Relaxed crystal structures

CaLaGaMoO6 (Pc), relaxed in r2SCAN+U:
{"group": "Pc", "cell": {"a": 5.522, "b": 5.59, "c": 9.48, "beta": 124.87}, "sites": [["Ca", "2a", 0, 0.2035, 0], ["La", "2a", 0.4727, 0.2851, 0.4958], ["Ga", "2a", 0.2351, 0.2508, 0.7488], ["Mo", "2a", 0.7346, 0.2496, 0.2474], ["O", "2a", 0.0785, 0.0288, 0.2941], ["O", "2a", 0.3831, 0.4651, 0.1995], ["O", "2a", 0.4843, 0.037, 0.7092], ["O", "2a", 0.5722, 0.2665, -0.0028], ["O", "2a", 0.9103, 0.2268, 0.5003], ["O", "2a", 0.9851, 0.4585, 0.7925]]}

CaLaFeMoO6 (P21), relaxed in r2SCAN+U:
{"group": "P2_1", "cell": {"a": 5.54, "b": 5.635, "c": 7.815, "beta": 89.33}, "sites": [["Ca", "2a", 0.2638, 0.95, 0.5003], ["La", "2a", 0.2392, 0.0367, 0.9964], ["Fe", "2a", 0.7495, -0.0036, 0.2595], ["Mo", "2a", 0.7492, -0.0039, 0.74], ["O", "2a", 0.0427, 0.7802, 0.7981], ["O", "2a", 0.4474, 0.2072, 0.7004], ["O", "2a", 0.0438, 0.7833, 0.2037], ["O", "2a", 0.4499, 0.2063, 0.2929], ["O", "2a", 0.8451, 0.0297, 0.5009], ["O", "2a", 0.6713, 0.9832, -0.0021]]}
